Relaxed point defects in ScS2H (R3m)

Each is one defect in a periodic cell, named by the atoms that it adds and removes. Nearby atoms may have rearranged, and its site needn't be the most stable one. Unless it was free, the lattice is the bulk crystal's, which may come from another functional.

Sc in place of one S atom (H12S23Sc13, charge +5), loosely relaxed in r2SCAN+rVV10:
48
Lattice="-7.5752 2.1868 -6.2363 -1.8938 -7.6537 -6.2363 -9.469 1.0934 6.2363" pbc="T T T"
H -9.301 -3.11 -9.571
S -13.343 -3.248 -7.646
S -9.427 -3.264 -7.526
S -3.601 -6.68 -7.274
S -7.584 0.215 -7.274
Sc -7.359 -4.254 -6.482
Sc -11.458 -4.199 -6.466
Sc -15.113 -4.418 -6.353
Sc -9.539 -1.149 -6.153
Sc -7.824 2.038 -5.444
S -5.73 -5.432 -4.856
S -7.566 -2.256 -4.853
S -15.204 -2.221 -4.918
S -11.43 -2.261 -4.802
S -1.809 -5.372 -4.733
S -3.771 -2.18 -4.71
S -5.554 1.115 -4.727
S -12.999 -5.458 -4.619
S -9.775 0.908 -4.461
H -13.791 -4.736 -3.783
H -5.676 -5.324 -3.48
H -7.451 -2.261 -3.475
H -15.236 -2.243 -3.534
H -11.467 -2.26 -3.417
H -13.37 1.034 -3.417
H -3.776 -2.184 -3.304
H -5.452 1.148 -3.325
H -9.712 0.942 -3.067
H -8.722 -5.025 -2.682
S -9.483 -5.467 -1.659
S -7.581 -2.283 -1.411
S -14.98 -2.089 -1.4
S -11.361 -2.161 -1.302
S -3.745 -2.17 -1.254
S -13.236 1.079 -1.302
S -5.633 1.113 -1.294
S -9.43 1.108 -1.011
Sc -7.46 -0.176 -0.231
Sc -5.676 -3.283 -0.053
Sc -9.482 -3.213 -0.109
Sc -11.454 -0.052 -0.023
Sc -13.221 -3.221 0.052
Sc -15.083 -0.004 0.058
Sc -3.861 -0.044 0.084
S -5.771 -1.122 1.435
S -9.32 -0.885 1.617
H -9.075 -1.911 2.473
Sc -9.738 0.938 3.562

Sc in place of one S atom (H12S23Sc13, charge -1), relaxed in r2SCAN+rVV10:
48
Lattice="-7.5752 2.1868 -6.2363 -1.8938 -7.6537 -6.2363 -9.469 1.0934 6.2363" pbc="T T T"
H -9.413 -3.305 -9.72
S -5.783 -3.397 -7.627
S -7.812 0.181 -7.608
S -13.303 -3.232 -7.481
S -9.518 -3.239 -7.488
Sc -7.712 -4.426 -6.154
Sc -15.209 -4.327 -6.174
Sc -9.538 -1.059 -6.235
Sc -7.611 2.177 -6.186
Sc -11.348 -4.357 -6.128
S -1.87 -5.397 -4.858
S -7.556 -2.12 -4.904
S -3.917 -2.089 -4.938
S -5.731 1.052 -4.851
S -5.694 -5.431 -4.776
S -15.281 -2.12 -4.787
S -11.444 -2.114 -4.755
S -9.51 1.132 -4.761
S -13.349 -5.392 -4.74
S -9.519 -5.51 -4.601
H -4.026 -2.083 -3.572
H -7.483 -2.072 -3.537
H -5.733 0.968 -3.473
H -5.662 -5.428 -3.386
H -11.374 -2.072 -3.378
H -12.916 1.058 -3.416
H -9.505 1.186 -3.352
H -13.351 -5.446 -3.334
H -15.317 -2.247 -3.339
H -15.2 0.242 -2.418
S -13.152 1.321 -1.371
S -13.233 -5.415 -1.305
S -7.635 -2.099 -1.259
S -3.861 -2.131 -1.29
S -5.695 1.118 -1.294
S -9.53 1.233 -1.339
S -11.345 -2.093 -1.234
H -9.561 -6.246 -1.131
Sc -15.218 0.049 -0.384
Sc -13.322 -3.23 -0.064
Sc -5.755 -3.251 -0.025
Sc -3.812 0.04 -0.033
Sc -11.362 0.109 0.024
Sc -7.686 0.172 -0.024
Sc -9.464 -2.851 0.245
S -5.73 -1.048 1.497
S -9.477 -0.841 1.585
Sc -7.744 -0.086 3.443

Sc in place of one S atom (H12S23Sc13, charge -3), loosely relaxed in r2SCAN+rVV10:
48
Lattice="-7.5752 2.1868 -6.2363 -1.8938 -7.6537 -6.2363 -9.469 1.0934 6.2363" pbc="T T T"
H -9.451 -3.212 -9.702
S -13.267 -3.263 -7.537
S -9.474 -3.275 -7.487
S -5.734 -3.302 -7.542
Sc -15.17 -4.448 -6.257
Sc -7.651 -4.405 -6.166
Sc -9.437 -1.054 -6.176
Sc -5.725 -1.117 -6.229
Sc -7.531 2.139 -6.215
Sc -11.321 -4.356 -6.128
S -1.835 -5.414 -4.851
S -15.281 -2.149 -4.935
S -5.642 -5.473 -4.803
S -13.336 -5.404 -4.776
S -3.803 -2.183 -4.818
S -9.425 1.124 -4.757
S -5.68 1.076 -4.757
S -7.573 -2.196 -4.734
S -11.416 -2.127 -4.748
S -9.466 -5.488 -4.577
H -15.336 -2.266 -3.566
H -13.072 0.975 -3.472
H -5.625 -5.5 -3.415
H -13.27 -5.407 -3.377
H -3.796 -2.2 -3.427
H -9.565 1.246 -3.36
H -7.573 -2.243 -3.342
H -11.431 -2.113 -3.328
H -5.637 1.057 -3.347
S -13.358 1.108 -1.426
S -13.15 -5.442 -1.326
S -3.761 -2.176 -1.327
S -11.375 -2.103 -1.341
S -7.587 -2.105 -1.256
S -17.07 1.099 -1.308
S -5.643 1.102 -1.294
S -9.497 1.218 -1.332
H -9.502 -6.19 -1.059
Sc -5.657 -3.283 -0.064
Sc -13.251 -3.246 -0.078
Sc -3.689 0.004 -0.052
Sc -11.388 0.128 0.001
Sc -7.664 0.168 -0.003
Sc -9.515 -2.826 0.184
S -5.663 -1.069 1.403
S -9.447 -0.829 1.569
H -9.243 -1.03 3.264
Sc -7.707 0.148 3.578

Sc in place of one S atom (H12S23Sc13, charge +2, atomic moments summing to 0.6 μB), loosely relaxed in r2SCAN+rVV10:
48
Lattice="-7.5752 2.1868 -6.2363 -1.8938 -7.6537 -6.2363 -9.469 1.0934 6.2363" pbc="T T T"
H -9.339 -3.457 -9.779
S -9.473 -3.36 -7.479
S -13.317 -3.345 -7.476
S -5.72 -3.341 -7.473
Sc -13.276 -1.153 -6.276
Sc -9.52 -1.19 -6.266
Sc -7.61 2.07 -6.25
Sc -15.158 -4.429 -6.168
Sc -11.338 -4.416 -6.163
Sc -7.632 -4.453 -6.133
Sc -5.706 -1.204 -6.146
S -1.823 -5.53 -4.909
S -9.536 1.042 -4.87
S -5.636 -5.582 -4.829
S -13.324 -5.503 -4.796
S -15.247 -2.21 -4.826
S -11.41 -2.197 -4.771
S -3.745 -2.219 -4.808
S -5.72 1.067 -4.779
S -7.641 -2.222 -4.741
S -9.489 -5.605 -4.599
H -12.471 1.31 -3.781
H -5.567 -5.648 -3.458
H -9.444 1.118 -3.488
H -13.382 -5.573 -3.395
H -15.325 -2.312 -3.448
H -3.756 -2.191 -3.418
H -11.335 -2.143 -3.394
H -7.634 -2.136 -3.363
H -5.739 1.157 -3.385
H -11.14 -6.188 -2.021
S -13.182 -5.502 -1.389
S -13.432 1.151 -1.353
S -9.546 1.176 -1.38
S -3.804 -2.256 -1.325
S -16.992 0.994 -1.328
S -5.666 1.125 -1.345
H -9.576 -6.299 -1.177
S -11.301 -2.182 -1.249
S -7.6 -2.177 -1.215
Sc -3.827 -0.053 -0.148
Sc -11.361 0.033 -0.074
Sc -7.65 0.15 -0.149
Sc -13.251 -3.286 -0.041
Sc -9.452 -2.888 0.269
S -5.828 -1.147 1.518
S -9.446 -0.83 1.557
Sc -7.794 0.066 3.345

Sc in place of one S atom (H12S23Sc13, charge -2, atomic moments summing to 0.6 μB), relaxed in r2SCAN+rVV10:
48
Lattice="-7.5752 2.1868 -6.2363 -1.8938 -7.6537 -6.2363 -9.469 1.0934 6.2363" pbc="T T T"
H -9.551 -3.218 -9.622
S -5.791 -3.426 -7.56
S -13.294 -3.21 -7.494
S -9.522 -3.242 -7.457
Sc -3.841 -4.329 -6.26
Sc -15.29 -4.254 -6.24
Sc -9.493 -1.038 -6.232
Sc -7.721 -4.448 -6.118
Sc -11.362 -4.344 -6.099
S -7.555 -2.129 -4.874
S -3.922 -2.089 -4.898
S -5.731 1.084 -4.854
S -1.893 -5.375 -4.769
S -13.401 -5.343 -4.766
S -15.267 -2.086 -4.78
S -11.445 -2.082 -4.76
S -9.445 1.174 -4.805
S -5.697 -5.449 -4.749
S -9.546 -5.536 -4.602
H -12.655 0.685 -3.558
H -7.487 -2.075 -3.503
H -3.992 -2.076 -3.525
H -5.728 1.054 -3.479
H -5.662 -5.476 -3.352
H -13.37 -5.396 -3.374
H -15.253 -2.208 -3.371
H -11.416 -2.05 -3.376
H -9.536 1.232 -3.421
H -15.202 0.159 -2.435
S -13.188 1.325 -1.353
S -13.231 -5.391 -1.304
S -7.649 -2.101 -1.269
S -3.834 -2.13 -1.305
S -17.248 1.291 -1.342
S -9.575 1.26 -1.332
H -9.542 -6.308 -1.228
S -11.39 -2.077 -1.243
S -5.713 1.081 -1.25
Sc -15.217 0.033 -0.371
Sc -5.753 -3.224 -0.052
Sc -7.776 0.169 -0.06
Sc -11.29 -6.443 -0.011
Sc -3.782 0.041 -0.039
Sc -11.406 0.123 0.041
Sc -9.511 -2.925 0.22
S -5.67 -1.065 1.541
S -9.494 -0.861 1.558
Sc -7.72 -0.169 3.43

H in place of one S atom (H13S23Sc12, charge +1), relaxed in r2SCAN+rVV10:
48
Lattice="-7.5752 2.1868 -6.2363 -1.8938 -7.6537 -6.2363 -9.469 1.0934 6.2363" pbc="T T T"
H -9.472 -3.276 -9.553
S -13.297 -3.242 -7.504
S -3.8 -6.553 -7.432
S -9.474 -3.326 -7.372
S -7.575 -0.018 -7.432
Sc -11.499 -4.296 -6.266
Sc -7.414 -4.285 -6.332
Sc -15.198 -4.36 -6.198
Sc -3.742 -4.366 -6.181
Sc -13.235 -1.085 -6.16
Sc -5.652 -1.059 -6.183
Sc -7.583 2.182 -6.184
Sc -9.466 -1.092 -6.145
H -9.504 -5.489 -4.77
S -1.897 -5.479 -4.698
S -13.25 -5.442 -4.714
S -5.718 -5.429 -4.74
S -15.155 -2.19 -4.746
S -11.37 -2.233 -4.697
S -7.561 -2.24 -4.742
S -3.788 -2.187 -4.714
S -9.479 1.087 -4.685
S -5.691 1.095 -4.7
H -9.538 -5.511 -4.01
H -5.72 -5.343 -3.359
H -7.486 -2.288 -3.361
H -15.132 -2.177 -3.359
H -13.261 -5.387 -3.329
H -11.422 -2.245 -3.305
H -3.781 -2.185 -3.336
H -13.335 1.066 -3.307
H -9.444 1.106 -3.311
H -5.676 1.085 -3.319
S -9.5 -5.486 -1.265
S -7.56 -2.244 -1.268
S -15.06 -2.135 -1.292
S -11.335 -2.166 -1.212
S -3.773 -2.176 -1.176
S -13.224 1.105 -1.214
S -9.41 1.125 -1.115
S -5.723 1.107 -1.137
Sc -9.483 -3.331 0.04
Sc -7.574 -0.156 -0.031
Sc -11.353 0.005 0.088
Sc -3.784 0.006 0.092
S -9.442 -1.102 1.521
S -5.724 -1.079 1.538
H -9.399 -1.141 2.905

H in place of one Sc atom (H13S24Sc11, charge -2), relaxed in r2SCAN+rVV10:
48
Lattice="-7.5752 2.1868 -6.2363 -1.8938 -7.6537 -6.2363 -9.469 1.0934 6.2363" pbc="T T T"
H -9.509 -2.866 -9.818
S -3.94 -6.5 -7.591
S -13.226 -3.318 -7.477
S -9.429 -3.197 -7.483
S -5.656 -3.287 -7.435
S -7.562 0.141 -7.354
Sc -15.136 -4.437 -6.229
Sc -11.23 -4.419 -6.205
Sc -7.649 -4.448 -6.169
Sc -9.497 -1.073 -6.153
S -13.226 -5.463 -4.794
S -1.887 -5.539 -4.847
S -15.162 -2.226 -4.756
S -11.397 -2.202 -4.751
S -7.56 -2.188 -4.753
S -5.659 1.081 -4.768
S -5.667 -5.485 -4.742
S -9.461 -5.441 -4.738
S -3.752 -2.17 -4.723
S -9.48 1.092 -4.734
H -10.127 0.738 -3.604
H -5.022 0.744 -3.626
H -13.285 -5.452 -3.414
H -5.619 -5.501 -3.36
H -15.077 -2.2 -3.38
H -11.386 -2.164 -3.364
H -7.546 -2.13 -3.371
H -3.781 -2.209 -3.333
H -13.204 0.984 -3.331
H -8.958 -5.138 -2.397
S -11.368 -2.168 -1.281
S -3.805 -2.22 -1.259
S -13.179 1.041 -1.263
S -9.457 1.111 -1.265
S -9.485 -5.416 -1.183
S -7.557 -2.166 -1.237
S -5.633 1.038 -1.193
H -12.267 -6.085 -1.099
Sc -5.728 -3.319 -0.019
Sc -15.086 0.016 0.04
Sc -13.2 -3.243 0.071
Sc -9.482 -3.126 0.124
Sc -3.839 -0.082 0.102
Sc -11.216 -0.029 0.059
Sc -7.644 0.064 0.12
S -5.724 -1.163 1.518
S -9.478 -1.08 1.542
H -9.476 -1.391 3.83

One H vacancy (H22S46Sc23, charge -1), relaxed in r2SCAN+rVV10:
91
Lattice="0 2.1868 12.4727 11.3628 -2.1868 6.2363 9.469 9.8405 0" pbc="T T T"
Sc 9.48 9.831 0.026
S 3.793 2.197 1.51
S 5.696 5.478 1.501
S 11.379 8.764 1.499
H 3.789 2.189 2.9
H 7.585 2.187 2.884
H 5.68 5.47 2.886
H 9.478 5.467 2.905
H 11.403 8.758 2.89
S 9.479 -1.079 5.003
S 3.76 2.17 5.018
S 7.579 2.195 5.004
S 11.369 2.199 5.005
S 5.673 5.457 4.998
S 9.475 5.506 5.019
S 13.276 5.462 5
S 11.406 8.728 4.966
S 15.17 8.757 4.997
Sc 1.787 1.032 6.313
Sc 5.665 1.106 6.264
Sc 9.472 1.1 6.27
Sc 13.261 1.102 6.275
Sc 3.779 4.355 6.261
Sc 7.589 4.396 6.257
Sc 11.358 4.402 6.263
Sc 15.165 4.38 6.272
Sc 13.266 7.662 6.259
Sc 17.058 7.668 6.268
Sc 9.471 7.783 6.31
S 7.571 0.016 7.738
S 11.365 0.007 7.728
S 1.889 3.283 7.726
S 5.688 3.293 7.728
S 9.471 3.29 7.731
S 13.255 3.294 7.732
S 7.571 6.568 7.724
S 11.371 6.573 7.724
S 15.16 6.567 7.731
S 18.941 6.577 7.737
S 9.471 9.842 7.735
S 13.26 9.841 7.726
H 7.588 0.005 9.126
H 11.371 0.031 9.118
H 1.868 3.31 9.109
H 5.681 3.286 9.113
H 9.473 3.295 9.117
H 13.263 3.291 9.117
H 7.539 6.576 9.105
H 11.405 6.577 9.106
H 15.158 6.566 9.117
H 18.919 6.573 9.128
H 13.271 9.806 9.109
S 11.367 0.046 11.204
S 1.91 3.296 11.241
S 5.696 3.291 11.242
S 9.474 3.301 11.235
S 13.264 3.298 11.235
S 18.902 6.541 11.202
S 11.366 6.569 11.246
S 15.144 6.565 11.232
S 13.274 9.851 11.243
S 7.614 -0.014 11.252
S 7.579 6.567 11.251
S 9.481 9.851 11.252
Sc 3.8 2.197 12.505
Sc 7.595 2.171 12.493
Sc 11.369 2.191 12.497
Sc 5.693 5.474 12.518
Sc 9.474 5.48 12.511
Sc 13.258 5.479 12.507
Sc 17.044 5.467 12.495
Sc 7.61 8.771 12.506
Sc 11.356 8.771 12.503
Sc 15.178 8.755 12.499
Sc 19.048 8.687 12.55
S 5.692 1.1 13.968
S 9.477 1.099 13.96
S 7.582 4.366 13.972
S 11.364 4.38 13.972
S 15.145 4.368 13.964
S 17.046 7.648 13.962
S 9.478 7.656 13.988
S 13.264 7.668 13.965
H 9.501 1.126 15.341
H 15.152 4.375 15.347
H 17.043 7.618 15.344
H 13.274 7.656 15.349
H 5.703 1.099 15.354
H 11.371 4.381 15.357
S 15.162 4.376 17.481
S 17.054 7.662 17.483
